Relaxed structures from a DFT study of these cases:
- C on Si's site with added H near the interface of SiO2 on the polar faces of 4H-SiC
- C on Si's site near the interface of SiO2 on the polar faces of 4H-SiC

They can include metastable forms and reference structures, such as a clean host or a free molecule. Learned potentials proposed many of the starting structures, and made any amorphous part.

A periodic cell (C92H9O63Si119, net moment 1 μB), relaxed in HSE06:
283
Lattice="11.0972 0 0 -0.4268 11.089 0 -0.8096 0.6209 25.9901" pbc="T T T"
C 4.049 4.617 0.525
C 7.956 1.026 0.746
C 4.923 1.613 0.661
C 0.962 5.281 0.743
C 6.148 6.843 0.723
C 3.161 7.605 0.652
C 8.266 9.011 0.716
C 10.845 0.092 0.779
C 1.877 2.362 0.779
C 10.007 3.032 0.807
C 7.023 3.87 0.795
C 9.177 6.047 0.822
C 0.176 8.267 0.825
C 5.298 9.795 0.8
C 2.309 10.538 0.78
Si 3.618 2.878 1.249
Si 2.741 5.834 1.196
Si 5.728 5.11 1.313
Si 7.027 10.303 1.29
Si 1.451 0.642 1.397
Si 6.586 2.153 1.36
Si 0.598 3.56 1.405
Si 8.728 4.299 1.407
Si 7.847 7.301 1.365
Si 4.871 8.066 1.356
Si 1.887 8.796 1.369
Si 9.975 9.479 1.391
Si 4.025 11.021 1.377
Si 9.628 1.342 1.508
Si -0.234 6.563 1.456
C 2.737 5.826 3.15
C 6.58 2.123 3.239
C 3.611 2.879 3.175
C 5.719 5.092 3.213
C 7.872 7.295 3.248
C 4.876 8.05 3.242
C 7.027 10.283 3.209
C 1.461 0.649 3.274
C 9.598 1.361 3.337
C 0.608 3.591 3.281
C 8.725 4.332 3.278
C -0.234 6.549 3.307
C 1.897 8.779 3.257
C 9.995 9.499 3.27
C 4.025 11.011 3.253
Si 2.331 4.107 3.836
Si 4.436 6.32 3.842
Si 6.162 0.4 3.867
Si 3.178 1.159 3.866
Si 0.202 1.876 3.93
Si 8.286 2.597 3.881
Si 5.301 3.365 3.851
Si 10.432 4.825 3.911
Si 7.431 5.574 3.872
Si 1.475 7.049 3.885
Si 9.574 7.784 3.9
Si 6.595 8.54 3.865
Si 3.601 9.282 3.883
Si 0.613 10.007 3.892
Si 8.72 10.726 3.905
C 8.277 2.576 5.743
C 5.306 3.361 5.748
C 2.331 4.111 5.743
C 4.437 6.323 5.744
C 6.159 0.38 5.754
C 3.181 1.157 5.765
C 0.192 1.882 5.801
C 10.417 4.832 5.791
C 7.442 5.571 5.766
C 1.453 7.051 5.795
C 9.582 7.8 5.775
C 6.607 8.521 5.78
C 3.605 9.275 5.774
C 0.621 10.017 5.783
C 8.719 10.728 5.779
Si 8.702 4.29 6.346
Si 1.478 0.659 6.407
Si 9.57 1.365 6.379
Si 6.569 2.101 6.37
Si 3.604 2.88 6.39
Si 0.626 3.618 6.387
Si 5.721 5.095 6.367
Si 2.739 5.83 6.399
Si -0.278 6.564 6.428
Si 7.908 7.287 6.418
Si 4.89 8.04 6.388
Si 1.9 8.781 6.404
Si 10.012 9.523 6.404
Si 7.014 10.251 6.403
Si 4.028 11.002 6.395
C 9.574 1.346 8.246
C 6.544 2.078 8.248
C 8.66 4.129 8.182
C 5.719 5.106 8.245
C 1.483 0.677 8.293
C 3.605 2.887 8.284
C 0.621 3.632 8.259
C 2.705 5.848 8.292
C -0.389 6.631 8.344
C 8.04 7.295 8.335
C 4.929 8.037 8.278
C 1.917 8.795 8.288
C 10.028 9.556 8.281
C 7.014 10.268 8.288
C 4.027 11.001 8.288
H 8.905 5.15 8.486
Si 10.032 3.044 8.828
Si 6.942 3.798 8.814
Si 7.866 0.906 8.908
Si 4.861 1.633 8.935
Si 1.902 2.414 8.923
Si 4.01 4.617 8.918
Si 0.969 5.363 8.935
Si 6.238 6.806 8.911
Si 3.2 7.561 8.923
Si 0.199 8.336 8.918
Si 8.326 9.076 8.917
Si 5.314 9.774 8.924
Si 2.331 10.524 8.919
Si -0.655 11.267 8.903
C 9.303 6.687 9.021
C 9.191 6.244 10.473
C 10.053 3.11 10.681
C 6.976 3.866 10.656
C 7.876 0.945 10.813
C 1.908 2.431 10.825
C 4.034 4.627 10.819
C 1.044 5.362 10.827
C 6.175 6.846 10.792
C 3.197 7.584 10.823
C 0.209 8.339 10.796
C 8.301 9.092 10.799
C 5.312 9.8 10.825
C 2.333 10.547 10.804
C -0.663 11.301 10.791
C 4.877 1.666 10.859
Si 8.743 4.423 10.963
Si 1.475 0.699 11.404
Si 9.586 1.451 11.434
Si 6.606 2.188 11.428
Si 0.598 3.638 11.445
Si 5.772 5.108 11.374
Si -0.25 6.607 11.372
Si 7.891 7.345 11.361
Si 1.908 8.826 11.421
Si 10.02 9.577 11.398
Si 7.02 10.311 11.436
Si 3.6 2.919 11.494
Si 2.763 5.86 11.45
Si 4.906 8.076 11.461
Si 4.026 11.018 11.479
C 8.757 4.437 12.708
C 5.821 5.109 13.249
C 1.479 0.707 13.26
C -0.285 6.573 13.267
C 7.912 7.308 13.253
C 1.886 8.826 13.292
C 10.021 9.597 13.261
C 7.022 10.315 13.321
C 9.583 1.493 13.403
C 6.628 2.216 13.351
C 0.562 3.655 13.393
C 2.786 5.884 13.352
C 4.925 8.081 13.399
C 4.025 11.009 13.401
C 3.586 2.948 13.455
Si 7.644 5.479 13.735
Si 8.365 2.943 13.78
Si 10.196 4.835 13.788
Si 9.601 7.852 13.829
Si 5.356 3.445 13.945
Si 4.56 6.323 13.91
Si 1.423 7.1 13.88
Si 6.67 8.559 13.943
Si 0.623 10.076 13.88
Si 8.729 10.814 13.92
Si 6.177 0.468 13.954
Si 3.164 1.175 13.958
Si 0.223 1.904 13.981
Si 2.246 4.223 14.032
Si 3.563 9.243 14.032
C 8.72 4.438 15.044
H 1.242 7.157 15.326
O 4.8 6.182 15.537
O 9.546 7.971 15.458
O 0.673 10.239 15.523
O 8.737 10.543 15.549
O 6.069 0.493 15.569
O 2.948 1.058 15.588
O 0.42 1.681 15.642
O 5.526 3.653 15.574
O 1.985 4.505 15.648
O 7.003 8.582 15.571
O 3.331 8.964 15.648
H 8.695 4.448 16.13
Si 8.495 9.029 16.11
Si 1.524 0.57 16.212
Si 5.188 4.934 16.503
Si 6.216 0.777 17.137
H 10.387 1.781 17.084
Si 2.399 5.156 17.081
O 2.442 6.771 17.07
Si 3.072 8.267 17.104
O 7.445 1.8 17.331
O 3.879 4.589 17.383
O 6.269 5.296 17.641
O 4.882 1.483 17.74
O 8.757 8.964 17.676
O 4.524 8.209 17.794
O 6.06 10.426 17.838
O 1.215 11.512 17.813
O 10.012 1.562 17.946
O 2.07 9.114 18.053
O 1.512 4.616 18.32
Si 8.605 2.176 18.388
O 8.715 3.798 18.505
Si 5.575 9.094 18.625
O 8.948 6.499 18.702
Si 8.389 8.007 18.92
Si 1.475 10.338 18.93
O 6.779 8.095 19.022
Si 4.547 2.24 19.136
Si 5.873 5.06 19.235
O 2.986 2.629 19.268
O 5.474 3.509 19.404
Si 8.691 5.093 19.478
Si 1.883 3.735 19.644
H 4.824 5.96 19.704
O 0.074 10.036 19.665
O 8.175 1.478 19.784
O 4.874 9.588 19.979
O 7.215 5.251 20.119
O 2.517 10.678 20.144
O 0.525 3.033 20.176
O 9.045 8.614 20.249
O 4.956 1.191 20.283
O 9.776 4.867 20.646
Si 4.062 10.789 20.661
Si 10.09 9.699 20.817
O 2.434 4.674 20.873
Si 8.675 1.176 21.284
Si -0.516 3.614 21.286
O 9.248 10.988 21.314
O 9.546 2.472 21.735
O 1.053 6.705 21.772
O -0.253 9.009 22.075
O 7.352 0.947 22.213
Si 1.656 5.254 22.178
O 4.519 10.697 22.212
O 0.414 4.224 22.483
Si 0.186 7.634 22.773
Si 5.626 11.531 23.068
O 9.97 6.781 23.232
O 2.532 5.498 23.517
O 5.224 1.565 23.853
O 8.835 4.445 24.133
O 1.133 7.917 24.062
O 4.091 3.684 24.247
O 9.754 2.013 24.34
O 5.07 5.974 24.338
O 3.923 8.161 24.297
O 6.663 8.232 24.311
O 6.163 10.639 24.291
O 2.62 1.56 24.387
O 2.382 10.1 24.364
O 8.704 10.358 24.362
O -0.005 11.226 24.357
Si 9.59 5.863 24.499
Si 3.668 5.162 24.626
Si 4.069 2.187 24.767
Si 5.308 7.496 24.848
Si 2.431 8.546 24.792
Si 7.304 9.66 24.851
Si 1.493 11.301 24.928
Si 9.627 11.609 24.909
Si 8.795 3.103 25.073
O -0.101 5.656 25.32
O 7.446 2.122 25.36
O 8.548 6.744 25.381
H 0.984 2.993 25.675
H 6.244 4.485 25.691
H -0.647 8.841 25.721
H 4.46 10.424 25.697

A periodic cell (C92H9O63Si119, charge -1), relaxed in HSE06:
283
Lattice="11.0972 0 0 -0.4268 11.089 0 -0.8096 0.6209 25.9901" pbc="T T T"
C 4.05 4.619 0.528
C 7.956 1.028 0.749
C 4.924 1.615 0.663
C 0.962 5.283 0.748
C 6.148 6.845 0.727
C 3.16 7.607 0.654
C 8.265 9.012 0.72
C 10.845 0.093 0.783
C 1.877 2.365 0.783
C 10.007 3.035 0.81
C 7.024 3.873 0.799
C 9.176 6.049 0.827
C 0.175 8.268 0.828
C 5.299 9.797 0.8
C 2.308 10.541 0.782
Si 2.741 5.835 1.205
Si 3.618 2.88 1.258
Si 5.73 5.111 1.324
Si 7.027 10.306 1.298
Si 1.451 0.644 1.405
Si 6.588 2.156 1.368
Si 0.597 3.563 1.416
Si 8.728 4.302 1.419
Si 7.847 7.302 1.376
Si 4.871 8.068 1.363
Si 1.886 8.798 1.374
Si 9.975 9.48 1.399
Si 4.026 11.023 1.382
Si 9.627 1.345 1.516
Si -0.235 6.564 1.467
C 6.58 2.127 3.241
C 3.611 2.882 3.177
C 5.722 5.095 3.218
C 2.738 5.828 3.151
C 4.875 8.052 3.242
C 7.027 10.287 3.209
C 1.461 0.651 3.277
C 9.598 1.363 3.34
C 0.607 3.594 3.287
C 8.725 4.333 3.284
C -0.234 6.549 3.313
C 7.871 7.296 3.253
C 1.897 8.782 3.257
C 9.994 9.501 3.273
C 4.025 11.014 3.254
Si 2.33 4.109 3.845
Si 4.439 6.322 3.85
Si 6.162 0.405 3.874
Si 3.178 1.161 3.872
Si 0.201 1.878 3.94
Si 8.286 2.601 3.897
Si 5.303 3.368 3.86
Si 10.427 4.826 3.933
Si 7.436 5.573 3.893
Si 1.476 7.051 3.89
Si 9.575 7.785 3.912
Si 6.594 8.543 3.871
Si 3.601 9.285 3.887
Si 0.612 10.009 3.9
Si 8.72 10.729 3.914
C 8.278 2.582 5.748
C 2.33 4.112 5.746
C 4.44 6.325 5.745
C 6.158 0.385 5.755
C 3.18 1.159 5.767
C 0.191 1.883 5.805
C 5.306 3.364 5.751
C 10.416 4.835 5.806
C 7.447 5.574 5.781
C 1.46 7.055 5.79
C 9.583 7.802 5.78
C 6.604 8.53 5.775
C 3.605 9.279 5.773
C 0.621 10.019 5.785
C 8.719 10.729 5.782
Si 1.477 0.661 6.414
Si 9.566 1.369 6.393
Si 6.573 2.107 6.383
Si 3.605 2.883 6.396
Si 0.621 3.621 6.399
Si 8.703 4.293 6.431
Si 5.728 5.097 6.379
Si 2.743 5.832 6.402
Si -0.268 6.568 6.439
Si 7.902 7.296 6.43
Si 4.891 8.044 6.39
Si 1.902 8.784 6.407
Si 10.011 9.523 6.414
Si 7.013 10.257 6.408
Si 4.029 11.005 6.399
C 8.645 4.061 8.217
C 5.724 5.104 8.249
C 1.486 0.676 8.296
C 9.587 1.324 8.252
C 6.52 2.071 8.253
C 3.6 2.886 8.287
C 0.615 3.629 8.264
C 2.709 5.847 8.291
C -0.345 6.668 8.337
C 8.022 7.353 8.329
C 4.927 8.04 8.277
C 1.924 8.802 8.288
C 10.034 9.552 8.286
C 7.01 10.283 8.288
C 4.022 10.999 8.289
H 9.016 5.549 8.571
Si 10.001 3.049 8.826
Si 6.972 3.791 8.812
Si 7.865 0.919 8.901
Si 4.855 1.63 8.934
Si 1.895 2.416 8.922
Si 4.017 4.616 8.914
Si 0.963 5.367 8.924
C 9.269 6.557 8.946
Si 6.248 6.81 8.9
Si 3.201 7.561 8.919
Si 0.211 8.337 8.914
Si 8.319 9.09 8.912
Si 5.315 9.777 8.921
Si 2.332 10.524 8.918
Si -0.653 11.26 8.904
C 9.191 6.248 10.479
C 10.056 3.092 10.684
C 6.962 3.852 10.66
C 7.874 0.944 10.812
C 1.908 2.428 10.825
C 4.031 4.625 10.816
C 1.039 5.361 10.822
C 6.179 6.844 10.786
C 3.197 7.582 10.821
C 0.212 8.341 10.796
C 8.303 9.097 10.799
C 5.312 9.797 10.824
C 2.333 10.544 10.806
C -0.66 11.294 10.794
C 4.872 1.659 10.86
Si 8.742 4.425 10.91
Si 7.903 7.342 11.344
Si 1.474 0.697 11.401
Si 9.588 1.448 11.427
Si 6.601 2.187 11.421
Si 0.591 3.634 11.433
Si 5.773 5.102 11.362
Si 2.756 5.856 11.44
Si -0.263 6.607 11.354
Si 1.907 8.823 11.417
Si 10.022 9.575 11.393
Si 7.022 10.311 11.43
Si 3.599 2.917 11.487
Si 4.909 8.071 11.452
Si 4.025 11.015 11.474
C 8.754 4.428 12.677
C 5.819 5.107 13.244
C 7.912 7.307 13.245
C 1.478 0.704 13.262
C 2.784 5.881 13.347
C -0.285 6.571 13.259
C 1.887 8.822 13.292
C 10.02 9.593 13.262
C 7.021 10.311 13.32
C 9.581 1.487 13.403
C 6.625 2.209 13.35
C 0.562 3.652 13.389
C 4.924 8.077 13.396
C 4.025 11.006 13.401
C 3.585 2.946 13.453
Si 7.647 5.474 13.71
Si 8.365 2.943 13.759
Si 10.19 4.831 13.762
Si 9.6 7.845 13.82
Si 6.178 0.465 13.947
Si 5.357 3.442 13.935
Si 4.558 6.319 13.9
Si 1.419 7.095 13.871
Si 6.671 8.553 13.933
Si 0.622 10.072 13.875
Si 8.728 10.812 13.914
Si 3.163 1.174 13.953
Si 0.22 1.903 13.975
Si 2.244 4.219 14.022
Si 3.564 9.239 14.024
C 8.718 4.435 15.022
H 1.245 7.152 15.319
O 4.792 6.18 15.534
O 9.545 7.964 15.455
O 0.675 10.234 15.524
O 8.735 10.539 15.548
O 6.068 0.484 15.568
O 2.949 1.057 15.587
O 0.417 1.677 15.642
O 5.522 3.648 15.571
O 1.993 4.499 15.646
O 7 8.578 15.568
O 3.335 8.963 15.647
H 8.695 4.449 16.108
Si 8.493 9.024 16.098
Si 1.525 0.568 16.203
Si 5.188 4.931 16.492
Si 6.213 0.775 17.13
H 10.383 1.764 17.065
Si 2.404 5.153 17.073
O 2.443 6.768 17.075
Si 3.073 8.265 17.097
O 7.439 1.799 17.335
O 3.884 4.59 17.387
O 6.271 5.294 17.634
O 4.879 1.48 17.737
O 8.755 8.961 17.669
O 4.523 8.207 17.797
O 6.057 10.428 17.844
O 1.217 11.51 17.808
O 10.012 1.564 17.934
O 2.073 9.11 18.053
O 1.517 4.616 18.318
Si 8.606 2.174 18.381
O 8.715 3.796 18.506
Si 5.574 9.093 18.624
O 8.948 6.497 18.702
Si 8.389 8.007 18.912
Si 1.478 10.338 18.922
O 6.779 8.095 19.023
Si 4.548 2.239 19.131
Si 5.871 5.058 19.223
O 2.987 2.628 19.272
O 5.476 3.506 19.402
Si 8.688 5.091 19.476
Si 1.884 3.737 19.641
H 4.822 5.957 19.696
O 0.079 10.036 19.666
O 8.184 1.476 19.781
O 4.877 9.584 19.982
O 7.21 5.25 20.114
O 2.52 10.678 20.139
O 0.525 3.037 20.173
O 9.048 8.614 20.242
O 4.959 1.189 20.279
O 9.771 4.865 20.648
Si 4.064 10.789 20.658
Si 10.093 9.697 20.814
O 2.434 4.674 20.874
Si 8.678 1.174 21.282
Si -0.517 3.613 21.285
O 9.249 10.984 21.313
O 9.55 2.468 21.733
O 1.052 6.701 21.774
O -0.254 9.004 22.072
O 7.352 0.948 22.207
Si 1.657 5.252 22.181
O 4.52 10.7 22.21
O 0.415 4.222 22.482
Si 0.187 7.631 22.778
Si 5.627 11.534 23.069
O 9.97 6.78 23.236
O 2.533 5.495 23.518
O 5.223 1.568 23.851
O 8.838 4.445 24.134
O 1.137 7.917 24.06
O 4.093 3.686 24.248
O 9.753 2.014 24.343
O 5.067 5.978 24.337
O 3.923 8.164 24.3
O 6.66 8.236 24.312
O 6.166 10.641 24.288
O 2.623 1.56 24.387
O 2.377 10.101 24.364
O 8.704 10.361 24.364
O -0.006 11.231 24.358
Si 9.589 5.863 24.507
Si 3.669 5.162 24.634
Si 4.07 2.189 24.774
Si 2.431 8.548 24.799
Si 5.307 7.498 24.855
Si 7.304 9.662 24.859
Si 1.492 11.304 24.934
Si 9.627 11.611 24.917
Si 8.796 3.106 25.08
O -0.1 5.662 25.323
O 7.446 2.125 25.361
O 8.543 6.742 25.383
H 0.982 2.997 25.68
H 6.246 4.488 25.695
H -0.65 8.84 25.725
H 4.46 10.426 25.698

A periodic cell (C91H9O63Si120, charge -1), relaxed in r2SCAN:
283
Lattice="11.0972 0 0 -0.4268 11.089 0 -0.8096 0.6209 25.9901" pbc="T T T"
C 4.061 4.634 0.496
C 4.931 1.634 0.637
C 3.169 7.624 0.618
C 7.96 1.04 0.725
C 1.885 2.382 0.747
C 0.97 5.299 0.718
C 6.157 6.861 0.69
C 8.275 9.025 0.69
C 2.316 10.559 0.746
C 10.848 0.109 0.752
C 10.013 3.05 0.775
C 7.033 3.888 0.765
C 9.181 6.064 0.804
C 0.181 8.287 0.791
C 5.302 9.814 0.77
Si 3.624 2.897 1.23
Si 2.752 5.851 1.165
Si 6.596 2.174 1.341
Si 5.739 5.128 1.289
Si 7.853 7.319 1.345
Si 4.876 8.084 1.327
Si 1.893 8.817 1.336
Si 7.032 10.319 1.263
Si 1.457 0.661 1.37
Si 0.605 3.577 1.379
Si 8.736 4.315 1.385
Si -0.227 6.583 1.427
Si 9.981 9.497 1.371
Si 4.032 11.041 1.355
Si 9.631 1.363 1.489
C 2.749 5.841 3.111
C 1.465 0.668 3.244
C 6.594 2.15 3.224
C 3.618 2.899 3.152
C 5.728 5.109 3.184
C 7.876 7.316 3.223
C 4.877 8.07 3.205
C 1.902 8.804 3.22
C 9.996 9.52 3.247
C 7.034 10.311 3.176
C 4.033 11.036 3.229
C 9.601 1.386 3.321
C 0.618 3.607 3.254
C 8.735 4.354 3.254
C -0.224 6.569 3.277
Si 3.18 1.179 3.85
Si 5.309 3.384 3.838
Si 2.34 4.126 3.821
Si 4.446 6.337 3.817
Si 1.496 7.068 3.844
Si 6.593 8.571 3.83
Si 6.172 0.427 3.854
Si 0.21 1.893 3.92
Si 8.298 2.63 3.887
Si 10.445 4.842 3.889
Si 7.437 5.593 3.851
Si 9.581 7.803 3.885
Si 3.605 9.306 3.861
Si 0.615 10.028 3.873
Si 8.722 10.749 3.897
C 6.173 0.417 5.737
C 3.178 1.177 5.743
C 5.312 3.378 5.736
C 2.342 4.13 5.729
C 7.442 5.594 5.74
C 4.452 6.336 5.71
C 1.491 7.068 5.731
C 6.595 8.566 5.719
C 3.606 9.303 5.749
C 0.201 1.895 5.792
C 8.297 2.63 5.764
C 10.442 4.847 5.764
C 9.585 7.806 5.763
C 0.614 10.034 5.758
C 8.717 10.754 5.775
Si 1.485 0.664 6.418
Si 9.579 1.392 6.39
Si 6.585 2.134 6.377
Si 3.609 2.894 6.386
Si 0.641 3.627 6.385
Si 8.727 4.359 6.373
Si 5.727 5.109 6.36
Si 2.764 5.852 6.397
Si -0.214 6.577 6.372
Si 7.865 7.328 6.363
Si 4.892 8.057 6.356
Si 1.894 8.796 6.376
Si 10.007 9.534 6.4
Si 7.005 10.274 6.411
Si 4.037 11.037 6.377
C 8.732 4.357 8.249
C 5.731 5.102 8.242
C -0.216 6.575 8.247
C 7.872 7.329 8.237
C 4.928 8.023 8.212
C 1.85 8.786 8.231
C 4.042 11.079 8.237
C 1.496 0.654 8.302
C 9.575 1.389 8.261
C 6.588 2.131 8.258
C 3.611 2.902 8.284
C 0.647 3.63 8.261
C 2.766 5.876 8.289
C 9.995 9.537 8.283
C 6.98 10.271 8.297
Si 6.994 3.855 8.838
Si 9.166 6.113 8.828
Si 7.864 0.9 8.913
Si 4.882 1.665 8.923
Si 1.911 2.388 8.921
Si 10.041 3.105 8.851
Si 4.024 4.63 8.914
Si 1.07 5.357 8.909
Si 6.171 6.824 8.875
Si 3.215 7.68 8.942
Si 0.185 8.301 8.89
Si 8.275 9.056 8.902
Si 5.193 9.752 8.948
Si 2.403 10.454 8.938
Si -0.651 11.265 8.906
H 3.616 9.285 9.515
C 10.05 3.097 10.716
C 6.985 3.849 10.692
C 9.162 6.12 10.68
C 7.877 0.924 10.832
C 1.905 2.413 10.836
C 4.037 4.61 10.83
C 1.05 5.344 10.827
C 6.167 6.83 10.785
C 0.191 8.297 10.792
C 8.296 9.047 10.805
C 2.312 10.538 10.835
C -0.671 11.277 10.806
C 4.879 1.653 10.866
C 3.188 7.552 10.858
C 5.327 9.79 10.861
Si 8.731 4.356 11.108
Si 1.466 0.681 11.422
Si 6.603 2.163 11.449
Si 5.769 5.095 11.392
Si -0.256 6.565 11.399
Si 7.879 7.302 11.391
Si 1.896 8.801 11.433
Si 10.013 9.544 11.399
Si 9.585 1.427 11.452
Si 3.601 2.901 11.497
Si 0.604 3.625 11.457
Si 2.763 5.84 11.468
Si 4.9 8.062 11.477
Si 7.025 10.282 11.453
Si 4.02 10.998 11.49
C 8.737 4.341 12.835
C 1.47 0.684 13.287
C 5.813 5.082 13.281
C -0.287 6.536 13.309
C 7.899 7.274 13.297
C 1.873 8.797 13.316
C 10.015 9.561 13.278
C 9.582 1.456 13.443
C 6.617 2.177 13.392
C 0.563 3.629 13.423
C 2.78 5.854 13.383
C 4.92 8.054 13.43
C 7.026 10.283 13.35
C 4.018 10.985 13.421
C 3.581 2.921 13.471
Si 7.634 5.441 13.808
Si 8.353 2.881 13.889
Si 10.193 4.796 13.861
Si 4.551 6.298 13.937
Si 1.418 7.072 13.912
Si 9.596 7.818 13.857
Si 0.615 10.048 13.901
Si 8.73 10.782 13.944
Si 6.169 0.429 13.973
Si 3.16 1.15 13.974
Si 0.221 1.879 14.007
Si 5.345 3.412 13.967
Si 6.662 8.53 13.979
Si 3.555 9.218 14.043
Si 2.246 4.193 14.054
C 8.716 4.41 15.16
H 1.252 7.139 15.36
O 9.541 7.95 15.494
O 6.059 0.437 15.596
O 2.955 1.038 15.612
O 5.506 3.617 15.607
O 4.787 6.158 15.574
O 6.992 8.569 15.619
O 0.668 10.216 15.553
O 8.743 10.528 15.583
O 0.421 1.666 15.677
O 1.996 4.467 15.681
O 3.325 8.947 15.669
Si 8.492 9.015 16.141
Si 1.528 0.552 16.232
H 8.696 4.451 16.246
Si 5.184 4.905 16.531
H 10.393 1.736 17.092
Si 2.402 5.127 17.109
O 2.445 6.744 17.117
Si 3.077 8.242 17.12
Si 6.216 0.755 17.152
O 7.44 1.794 17.327
O 3.883 4.564 17.433
O 6.277 5.27 17.665
O 8.76 8.967 17.713
O 4.88 1.466 17.755
O 4.539 8.178 17.799
O 1.226 11.507 17.837
O 6.071 10.417 17.886
O 10.011 1.53 17.959
O 2.088 9.099 18.081
O 1.5 4.579 18.341
Si 8.603 2.157 18.388
O 8.726 3.778 18.528
Si 5.575 9.069 18.643
O 8.95 6.488 18.707
Si 8.39 7.995 18.943
Si 1.478 10.326 18.944
O 6.779 8.07 19.051
Si 4.553 2.217 19.156
O 2.989 2.596 19.299
Si 5.88 5.039 19.259
O 5.481 3.487 19.44
Si 8.7 5.082 19.49
Si 1.88 3.703 19.663
H 4.834 5.941 19.73
O 0.061 10.021 19.653
O 8.154 1.457 19.78
O 4.849 9.546 19.994
O 7.226 5.234 20.142
O 0.522 2.999 20.205
O 2.502 10.668 20.177
O 4.97 1.158 20.296
O 9.043 8.594 20.283
O 9.799 4.877 20.651
Si 4.056 10.761 20.678
Si 10.089 9.699 20.82
O 2.432 4.653 20.887
Si 8.663 1.172 21.28
Si -0.521 3.609 21.3
O 9.252 10.995 21.312
O 9.514 2.483 21.729
O 1.047 6.703 21.75
O -0.232 9.032 22.077
O 7.345 0.934 22.21
Si 1.649 5.255 22.18
O 4.516 10.668 22.23
O 0.406 4.225 22.502
Si 0.191 7.641 22.757
Si 5.619 11.526 23.071
O 9.961 6.799 23.196
O 2.53 5.523 23.509
O 5.218 1.578 23.827
O 1.141 7.917 24.043
O 8.835 4.458 24.088
O 4.096 3.702 24.211
O 9.767 2.033 24.309
O 5.079 5.99 24.301
O 3.934 8.18 24.259
O 6.673 8.249 24.266
O 2.383 10.114 24.322
O 8.706 10.378 24.321
O 6.16 10.655 24.304
O -0.002 11.238 24.322
O 2.621 1.58 24.355
Si 9.587 5.877 24.466
Si 3.678 5.179 24.608
Si 4.07 2.208 24.748
Si 5.32 7.513 24.816
Si 2.441 8.561 24.764
Si 7.315 9.67 24.832
Si 1.497 11.318 24.898
Si 9.632 11.626 24.882
Si 8.8 3.122 25.041
O 7.447 2.142 25.314
O -0.095 5.667 25.275
O 8.54 6.76 25.342
H 0.993 3.017 25.642
H 6.257 4.497 25.661
H -0.65 8.862 25.686
H 4.458 10.446 25.669
